Relaxed structures: P-31m Ta2N(10-10) on R-3m Sb(0001)

5 cells of Ta2N(10-10) on 8 of Sb(0001), with [2-42-3] along [41-50]; the film is strained by +5.0% and −4.8% in the plane and +0.4% along its normal. The learned potential PET-MAD placed the film on the substrate, for up to three pairs of terminations. DFT then relaxed up to 6 Å on each side of the interface, with the rest of the substrate held and the rest of the film rigid, and the same atoms of each slab alone.

The strained slab of P-31m Ta2N(10-10) alone (45 N and 90 Ta atoms), relaxed in r2SCAN+rVV10:
135
Lattice="-2.1648 11.2488 0 -10.8241 -3.7496 0 0 0 25.6" pbc="T T F"
N -3.567 -0.72 6.734
N -8.329 0.03 6.734
N -2.268 4.529 6.734
N -7.03 5.279 6.734
N -11.793 6.029 6.734
Ta -10.259 -3.34 6.84
Ta -7.7 -1.851 6.841
Ta -4.198 1.159 6.84
Ta -8.96 1.909 6.84
Ta -1.638 2.649 6.841
Ta -6.401 3.399 6.841
Ta -11.163 4.148 6.841
Ta -2.899 6.409 6.84
Ta -7.661 7.158 6.84
Ta -5.102 8.648 6.841
Ta -5.006 -1.403 8.175
Ta -9.769 -0.653 8.175
Ta -2.127 -0.038 8.174
Ta -6.89 0.712 8.174
Ta -11.653 1.462 8.174
N -0.536 1.53 8.19
N -5.299 2.28 8.19
N -10.061 3.03 8.19
Ta -3.707 3.847 8.175
Ta -8.47 4.596 8.175
Ta -5.591 5.961 8.174
Ta -10.354 6.711 8.174
N -4 7.529 8.19
N -8.762 8.279 8.19
Ta -2.408 9.096 8.175
Ta -10.386 -3.25 9.752
Ta -7.572 -1.94 9.753
N -3.567 -0.721 9.756
N -8.329 0.029 9.756
Ta -4.324 1.249 9.752
Ta -9.087 1.999 9.752
Ta -1.51 2.559 9.753
Ta -6.273 3.309 9.753
Ta -11.036 4.059 9.753
N -2.268 4.529 9.756
N -7.031 5.279 9.756
N -11.793 6.029 9.755
Ta -3.026 6.499 9.752
Ta -7.788 7.249 9.752
Ta -4.974 8.559 9.753
N -8.979 -2.595 11.29
Ta -4.974 -1.375 11.261
Ta -9.737 -0.625 11.261
Ta -2.161 -0.066 11.261
Ta -6.923 0.684 11.261
Ta -11.686 1.434 11.261
N -2.917 1.905 11.29
N -7.68 2.655 11.29
Ta -3.675 3.875 11.261
Ta -8.438 4.625 11.261
Ta -5.624 5.934 11.261
Ta -10.387 6.683 11.261
N -1.618 7.154 11.29
N -6.381 7.904 11.29
Ta -2.376 9.124 11.261
Ta -10.41 -3.257 12.799
Ta -7.549 -1.93 12.802
N -5.948 -0.345 12.799
N -10.711 0.405 12.799
Ta -4.348 1.242 12.799
Ta -9.111 1.992 12.799
Ta -1.488 2.569 12.802
Ta -6.25 3.319 12.802
Ta -11.013 4.069 12.802
N -4.649 4.904 12.799
N -9.412 5.654 12.799
Ta -3.05 6.492 12.799
Ta -7.812 7.242 12.799
Ta -4.951 8.569 12.802
N -3.351 10.154 12.799
N -8.981 -2.596 14.331
Ta -4.975 -1.391 14.338
Ta -9.738 -0.641 14.338
Ta -2.163 -0.051 14.34
Ta -6.926 0.699 14.34
Ta -11.688 1.449 14.34
N -2.92 1.903 14.331
N -7.682 2.653 14.331
Ta -3.676 3.859 14.338
Ta -8.439 4.609 14.338
Ta -5.627 5.948 14.34
Ta -10.389 6.698 14.34
N -1.621 7.153 14.331
N -6.383 7.903 14.331
Ta -2.377 9.108 14.338
Ta -10.4 -3.261 15.838
Ta -7.567 -1.928 15.837
Ta -4.338 1.238 15.838
Ta -9.101 1.988 15.838
Ta -1.505 2.571 15.837
Ta -6.268 3.321 15.837
Ta -11.03 4.071 15.837
Ta -3.039 6.487 15.838
Ta -7.802 7.237 15.838
Ta -4.969 8.571 15.837
N -3.566 -0.719 15.873
N -8.329 0.031 15.873
N -2.267 4.53 15.873
N -7.03 5.28 15.873
N -11.793 6.03 15.873
Ta -5.009 -1.415 17.419
Ta -9.771 -0.665 17.419
Ta -2.124 -0.026 17.425
Ta -6.886 0.724 17.425
Ta -11.649 1.474 17.425
N -0.535 1.532 17.438
N -5.298 2.282 17.438
N -10.061 3.032 17.438
Ta -3.71 3.835 17.419
Ta -8.473 4.585 17.419
Ta -5.587 5.973 17.425
Ta -10.35 6.723 17.425
N -3.999 7.531 17.438
N -8.762 8.281 17.438
Ta -2.411 9.084 17.419
Ta -10.209 -3.321 18.804
Ta -7.758 -1.872 18.8
Ta -4.148 1.178 18.804
Ta -8.91 1.928 18.804
Ta -1.696 2.628 18.8
Ta -6.459 3.378 18.8
Ta -11.222 4.128 18.8
Ta -2.849 6.428 18.804
Ta -7.611 7.177 18.804
Ta -5.16 8.627 18.8
N -3.568 -0.719 18.921
N -8.331 0.03 18.921
N -2.269 4.53 18.921
N -7.032 5.28 18.921
N -11.795 6.03 18.921
